Relaxed structures from a DFT study of VH2 (Fm-3m)

They can include metastable forms and reference structures, such as a clean host or a free molecule. Learned potentials proposed many of the starting structures, and made any amorphous part.

A crystal (2 H and 1 V atoms), relaxed in rev-vdW-DF2:
3
Lattice="0 2.0979 2.0979 2.0979 0 2.0979 2.0979 2.0979 0" pbc="T T T"
V 0 0 0
H 1.049 1.049 1.049
H 3.147 3.147 3.147
